Relaxed surfaces of Sc5Pt26Bi10 (I4)

Miller indices refer to the conventional cell with roughly a = 8.9 Å, c = 21.9 Å. A slab's termination, or an adsorbate's site, needn't be the most stable one. Unless it was free, the lattice is the bulk crystal's, which may come from another functional.

A (110) slab (20 Bi, 52 Pt and 10 Sc atoms), relaxed in r2SCAN with the first 32 atoms held:
82
Lattice="12.5335 0 0 -6.2623 10.8569 0 0 0 26.8647" pbc="T T F"
Pt 2.683 0.633 11.217
Pt -0.797 2.629 11.211
Pt 5.811 6.055 11.205
Pt 2.344 8.068 11.213
Sc 1.882 3.257 11.84
Pt 5.019 8.688 11.834
Bi 1.625 10.651 11.843
Bi 8.427 6.654 11.86
Pt 10.484 0.46 12.462
Pt 4.559 3.889 12.465
Pt 1.084 5.888 12.474
Pt -4.841 9.306 12.475
Pt 0.625 1.081 13.089
Bi 9.769 3.05 13.087
Sc 3.764 6.515 13.092
Bi -2.187 9.976 13.146
Pt 3.297 1.715 13.719
Pt -0.164 3.715 13.719
Pt 6.433 7.144 13.719
Pt 2.971 9.143 13.719
Bi 5.935 2.339 14.292
Pt 2.511 4.347 14.349
Sc 5.643 9.77 14.346
Bi -0.888 6.299 14.351
Pt 11.111 1.548 14.964
Pt 5.19 4.972 14.963
Pt 1.713 6.974 14.976
Pt -4.218 10.393 14.973
Sc 1.254 2.171 15.598
Bi 7.854 5.661 15.578
Pt 4.389 7.597 15.604
Bi 0.993 9.556 15.595
Pt 3.853 6.76 6.966
Pt 2.796 1.907 7.417
Bi 2.798 9.362 7.373
Pt 0.214 3.385 7.455
Pt 6.416 7.076 7.626
Bi -3.575 7.938 7.895
Sc 2.536 4.549 8.014
Pt 5.574 9.683 8.081
Pt 5.136 5.05 8.65
Pt -4.352 10.416 8.633
Pt 1.788 7.138 8.682
Pt 11.156 1.321 8.778
Bi 4.553 0.371 8.984
Bi -1.984 3.96 9.073
Sc 4.426 7.615 9.42
Pt 1.222 2.12 9.474
Pt 3.869 2.862 9.883
Pt 0.478 4.835 9.887
Pt 3.519 10.229 9.914
Pt 7.129 8.209 10
Bi 6.472 3.486 10.449
Pt -2.543 8.872 10.368
Bi -0.256 7.401 10.501
Pt 3.112 5.434 10.61
Sc 6.256 10.825 10.607
Pt 3.932 2.777 16.209
Pt 0.42 4.818 16.234
Pt 7.059 8.223 16.234
Pt 3.576 10.237 16.226
Pt 0.009 0.034 16.798
Sc 3.148 5.452 16.85
Pt 6.742 3.213 16.864
Bi 9.154 1.912 17.048
Bi -2.975 8.933 17.063
Pt 2.684 0.71 17.501
Pt -0.75 2.656 17.52
Pt 5.892 6.072 17.464
Pt 2.343 8.103 17.477
Sc 4.981 8.631 18.094
Pt 1.932 3.328 18.151
Bi -1.293 5.129 18.346
Bi 5.162 1.409 18.367
Pt 4.622 3.985 18.682
Pt 1.194 5.943 18.71
Pt 10.786 0.338 18.81
Pt -5.079 9.531 18.794
Sc 0.697 1.235 19.217
Pt 3.794 6.539 19.384
Bi 6.237 5.693 20.094
Bi 1.838 8.239 20.086

A (231) slab (50 Bi, 130 Pt and 25 Sc atoms), relaxed in r2SCAN with the first 81 atoms held:
205
Lattice="12.5335 0 0 3.1445 27.8569 0 0 0 27.8374" pbc="T T F"
Pt 7.065 9.287 11.573
Pt 6.265 11.993 11.585
Pt 5.479 14.703 11.604
Bi 4.761 17.361 11.637
Pt 11.111 2.494 11.839
Pt 3.306 24.944 11.81
Sc 15.05 27.644 11.831
Bi 9.665 10.079 12.027
Pt 8.946 12.739 12.049
Pt 8.154 15.446 12.069
Pt 7.357 18.149 12.09
Bi 6.642 20.814 12.116
Pt 2.045 0.535 12.301
Sc 1.254 3.244 12.317
Pt 12.993 5.952 12.337
Bi 11.563 13.47 12.553
Pt 10.828 16.192 12.555
Pt 10.032 18.896 12.561
Pt 9.243 21.603 12.582
Bi 8.519 24.264 12.616
Pt 3.928 3.985 12.785
Sc 3.136 6.7 12.807
Pt 2.339 9.403 12.826
Pt 12.704 19.655 13.032
Bi 13.482 16.997 13.058
Pt 11.918 22.361 13.053
Pt 11.12 25.062 13.073
Bi 10.4 27.717 13.095
Pt 6.82 4.626 13.286
Pt 5.819 7.459 13.281
Sc 5.017 10.156 13.297
Pt 4.22 12.862 13.323
Bi 2.808 20.392 13.45
Pt 14.596 23.109 13.511
Pt 13.796 25.81 13.545
Pt 9.851 0.653 13.559
Bi 9.152 3.314 13.589
Pt 7.695 10.913 13.764
Sc 6.899 13.612 13.784
Pt 6.107 16.314 13.804
Pt 12.527 1.414 14.028
Pt 11.741 4.124 14.047
Bi 4.727 23.918 13.955
Pt 3.938 26.565 14.016
Bi 11.023 6.782 14.08
Pt 9.568 14.366 14.254
Sc 8.779 17.066 14.274
Pt 7.984 19.772 14.283
Pt 2.675 2.161 14.493
Pt 1.883 4.867 14.512
Pt 1.086 7.571 14.533
Bi 6.539 27.357 14.47
Bi 12.904 10.235 14.559
Pt 11.452 17.814 14.744
Sc 10.661 20.522 14.76
Pt 9.867 23.23 14.78
Bi 5.292 2.892 14.996
Pt 4.557 5.614 14.998
Pt 3.761 8.317 15.004
Pt 2.971 11.025 15.025
Bi 2.247 13.685 15.059
Pt 13.335 21.263 15.229
Sc 12.542 23.978 15.25
Pt 11.745 26.681 15.27
Bi 7.211 6.418 15.501
Pt 6.433 9.077 15.475
Pt 5.647 11.782 15.497
Pt 4.848 14.484 15.516
Bi 4.128 17.139 15.539
Pt 3.694 21.905 15.729
Pt 15.226 24.738 15.724
Sc 14.424 27.435 15.74
Pt 10.482 2.283 15.767
Bi 9.07 9.813 15.894
Pt 8.325 12.53 15.955
Pt 7.525 15.232 15.989
Pt 6.724 17.931 16.002
Bi 6.026 20.592 16.033
Pt 1.424 0.334 16.208
Sc 0.628 3.034 16.227
Pt 12.369 5.736 16.247
Bi 5.943 15.039 7.586
Pt 13.159 27.039 7.599
Pt 7.023 12.4 7.805
Bi 7.731 20.674 7.848
Pt 11.936 2.541 7.975
Sc 3.206 27.781 8.044
Pt 4.05 25.214 8.122
Pt 8.705 15.508 8.182
Pt 8.076 18.084 8.298
Sc 1.915 3.344 8.431
Pt 1.322 5.982 8.44
Pt 9.581 12.876 8.374
Bi 12.08 13.891 8.38
Pt 2.648 0.614 8.531
Bi 9.22 24.481 8.505
Pt 11.245 16.478 8.579
Bi 13.813 17.302 8.74
Pt 10.615 19.135 8.681
Pt 9.938 21.842 8.749
Pt 4.376 4.303 8.847
Pt 6.768 25.693 8.759
Sc 3.78 6.914 8.914
Pt 3.174 9.505 8.931
Bi 7.911 0.053 9.141
Pt 13.163 19.902 9.16
Pt 12.536 22.564 9.195
Pt 11.739 25.252 9.178
Pt 6.258 7.818 9.334
Sc 5.688 10.479 9.325
Pt 4.932 13.163 9.346
Bi 3.176 20.744 9.26
Bi 9.83 3.516 9.594
Pt 2.666 23.332 9.558
Pt 10.498 0.853 9.672
Pt 14.42 25.954 9.654
Pt 8.31 11.113 9.84
Pt 6.667 16.479 9.86
Bi 11.736 6.943 10.029
Sc 7.568 13.823 9.965
Pt 12.394 4.294 10.12
Pt 0.672 1.597 10.162
Bi 5.322 23.846 10.204
Pt 4.601 26.723 10.25
Pt 10.267 14.562 10.401
Sc 9.399 17.279 10.39
Pt 8.56 19.991 10.367
Bi 13.605 10.423 10.539
Pt 3.354 2.338 10.598
Pt 1.737 7.767 10.618
Pt 13.139 15.301 10.637
Pt 2.521 5.051 10.655
Bi 7.359 27.551 10.718
Pt 12.075 18.013 10.844
Bi 5.973 3.193 10.898
Sc 11.268 20.758 10.869
Pt 10.458 23.495 10.856
Pt 5.2 5.848 11.049
Bi 2.894 13.899 11.034
Pt 4.397 8.561 11.139
Pt 3.625 11.265 11.074
Pt 14.024 21.483 11.311
Sc 13.161 24.163 11.34
Bi 7.821 6.627 11.414
Pt 12.382 26.897 11.378
Bi 11.005 13.208 16.442
Pt 10.255 15.918 16.397
Pt 9.426 18.69 16.44
Pt 8.591 21.339 16.546
Pt 3.315 3.792 16.691
Sc 2.498 6.512 16.704
Pt 1.662 9.23 16.736
Bi 7.92 23.99 16.683
Bi 12.811 16.787 16.938
Pt 11.277 22.105 16.913
Pt 12.057 19.398 16.973
Pt 10.494 24.838 16.99
Pt 5.214 7.221 17.185
Sc 4.367 9.959 17.187
Pt 3.57 12.71 17.228
Bi 9.805 27.475 17.203
Pt 13.187 25.611 17.385
Pt 9.254 0.471 17.504
Bi 14.638 20.222 17.547
Pt 13.954 22.885 17.465
Pt 7.084 10.709 17.638
Bi 8.663 3.045 17.736
Sc 6.282 13.411 17.668
Pt 5.475 16.175 17.716
Pt 11.208 3.841 17.945
Pt 3.317 26.388 17.932
Pt 11.911 1.218 17.957
Pt 9.09 14.14 18.146
Sc 8.213 16.841 18.065
Bi 3.982 23.699 18.072
Bi 10.582 6.425 18.252
Pt 9.919 11.185 18.262
Pt 7.362 19.406 18.269
Pt 1.922 2.049 18.379
Pt 1.238 4.706 18.406
Pt 13.061 7.385 18.407
Bi 5.714 27.324 18.576
Pt 10.738 17.511 18.67
Sc 9.967 20.158 18.697
Pt 9.446 22.828 18.738
Bi 12.331 9.973 18.77
Pt 3.798 5.496 18.861
Pt 3.157 8.146 18.866
Pt 2.408 10.781 18.888
Bi 4.362 2.899 19.066
Pt 12.445 21.131 19.123
Sc 11.913 23.743 19.122
Pt 11.395 26.36 19.232
Pt 5.745 8.979 19.298
Pt 5.017 11.597 19.366
Pt 4.582 14.346 19.403
Bi 2.122 13.351 19.452
Sc 13.856 27.289 19.496
Bi 6.195 6.371 19.616
Pt 14.354 24.713 19.622
Pt 7.681 12.549 19.724
Pt 7.093 15.232 19.86
Bi 5.9 17.777 19.903
Bi 8.158 9.935 20.08
Bi 9.835 15.576 20.374

A (301) slab (40 Bi, 104 Pt and 20 Sc atoms), relaxed in r2SCAN with the first 61 atoms held:
164
Lattice="8.8657 0 0 -4.4328 32.8595 0 0 0 26.6027" pbc="T T F"
Pt 5.324 1.625 11.24
Pt -0.892 8.526 11.288
Sc 0 21.508 11.258
Pt 4.433 23.487 11.527
Bi 0.909 3.567 11.553
Pt 3.545 10.515 11.556
Bi 6.206 17.505 11.601
Pt -1.781 30.394 11.568
Pt -0.891 12.5 11.817
Pt 0 25.724 11.832
Sc 2.66 32.381 11.845
Pt 1.771 19.401 11.864
Bi 3.524 14.455 12.034
Pt 2.664 1.507 12.11
Pt -2.654 21.389 12.138
Pt 5.317 8.408 12.161
Bi 0 28.392 12.195
Sc 0.885 10.395 12.43
Pt 1.784 23.376 12.41
Pt 4.433 30.28 12.452
Pt 5.322 12.385 12.689
Pt -0.885 19.282 12.743
Bi -2.713 25.318 12.694
Pt 0 32.254 12.721
Bi 7.092 6.39 12.786
Pt 0 1.381 12.992
Pt 2.662 8.288 13.039
Sc 3.548 21.269 13.014
Bi 4.433 3.286 13.251
Pt 7.087 10.276 13.306
Pt -0.889 23.255 13.296
Pt 1.781 30.153 13.335
Bi 0.88 17.265 13.364
Pt 2.649 12.264 13.576
Pt 5.325 19.162 13.615
Sc -2.66 32.142 13.599
Bi -1.72 14.211 13.821
Pt 6.201 1.266 13.875
Pt 0 8.174 13.916
Pt 0.888 21.15 13.888
Bi 3.553 28.138 13.951
Sc 4.433 10.156 14.186
Pt 5.324 23.133 14.168
Pt -0.892 30.033 14.216
Bi 1.773 6.153 14.529
Pt 0 12.135 14.456
Pt 2.652 19.042 14.496
Bi 0.909 25.075 14.482
Pt 3.545 32.022 14.484
Pt 3.542 1.148 14.745
Pt 6.204 8.05 14.792
Pt 4.433 14.372 14.76
Sc -1.772 21.029 14.773
Bi 7.957 3.103 14.962
Pt 2.664 23.014 15.038
Pt 1.778 10.037 15.066
Bi 4.433 17.041 15.124
Pt -3.548 29.916 15.089
Pt 6.217 12.024 15.338
Pt 0 18.928 15.381
Sc 0.885 31.903 15.358
Bi 5.049 8.434 6.936
Pt 4.589 22.054 7.029
Bi 2.151 3.042 7.189
Bi -2.538 19.851 7.38
Pt 2.58 0.245 7.517
Bi 4.915 13.566 7.589
Sc 1.872 21.919 7.832
Pt 7.083 2.113 7.882
Pt 0.854 9.114 7.924
Pt 5.286 10.924 7.997
Pt -0.206 31.091 8.108
Pt -2.756 23.934 8.173
Sc 0.02 0.102 8.397
Pt 0.844 12.755 8.36
Pt 3.649 19.927 8.371
Bi 1.775 29.312 8.393
Pt 4.389 2.05 8.585
Pt 7.066 8.873 8.64
Pt -0.913 21.885 8.579
Pt -0.057 4.055 8.839
Pt 3.546 23.769 8.808
Sc 2.709 10.836 8.949
Pt -2.681 30.904 8.866
Bi -0.828 25.65 9.044
Bi -0.031 6.805 9.149
Pt 7.021 12.798 9.118
Pt 1.77 32.754 9.137
Pt 0.788 19.88 9.211
Pt 4.421 8.725 9.511
Pt 1.778 1.913 9.567
Sc 5.309 21.762 9.606
Bi 2.553 17.845 9.733
Pt 0.899 23.67 9.668
Bi 6.068 3.866 9.771
Pt -0.058 10.74 9.808
Pt 3.546 30.741 9.772
Pt 4.424 12.726 10.064
Pt -1.785 19.624 10.051
Sc -0.881 32.667 10.1
Bi -0.05 14.554 10.179
Bi -3.545 28.723 10.283
Pt 7.955 1.74 10.435
Pt 1.778 8.593 10.423
Pt 2.64 21.612 10.421
Sc 6.2 10.619 10.656
Pt -1.752 23.628 10.694
Bi 2.703 25.543 10.719
Pt 0.896 30.519 10.67
Bi 3.571 6.61 11.005
Pt 1.784 12.613 10.953
Pt 4.422 19.488 11.02
Pt -3.547 32.511 10.997
Pt 0.906 1.092 15.549
Pt 4.435 20.898 15.633
Pt 3.536 7.933 15.651
Bi 1.706 13.956 15.679
Sc -0.867 9.891 15.941
Pt -0.005 22.878 15.948
Bi -1.684 27.992 15.901
Pt 2.669 29.791 16.029
Pt 3.522 11.905 16.216
Pt -1.763 31.827 16.205
Bi 5.283 5.885 16.317
Pt 6.203 18.822 16.277
Bi 4.533 24.704 16.259
Pt 7.044 0.966 16.456
Sc 1.774 20.742 16.465
Pt 0.927 7.711 16.581
Bi 2.664 2.869 16.845
Pt 5.408 9.771 16.8
Pt -2.587 22.656 16.796
Pt 0.095 29.836 16.917
Bi -0.829 16.845 16.965
Sc 4.452 31.757 17.015
Pt 0.895 11.766 17.108
Pt 3.525 18.651 17.149
Pt 4.443 0.777 17.435
Pt 7.144 7.584 17.411
Bi 5.398 13.63 17.45
Pt -0.816 20.743 17.525
Pt -0.053 3.058 17.719
Sc 2.602 9.642 17.68
Pt 3.494 22.6 17.655
Pt -2.739 29.67 17.752
Pt 7.155 11.591 17.99
Pt 1.813 31.611 18.048
Pt 0.907 18.603 18.078
Bi 0.048 5.759 18.237
Pt 4.507 7.709 18.188
Sc 5.216 20.542 18.232
Pt 1.784 0.68 18.279
Pt -0.02 9.413 18.478
Bi 0.832 22.814 18.617
Bi 6.221 2.47 18.666
Pt 4.466 11.352 18.703
Bi 3.432 29.34 18.688
Pt -1.77 18.648 18.831
Sc -0.977 31.468 18.773
Pt 8.112 0.613 19.013
Pt 2.534 20.573 19.067
Pt -3.684 31.387 19.571
Bi 0.371 11.802 19.718
Bi 3.075 17.968 19.672
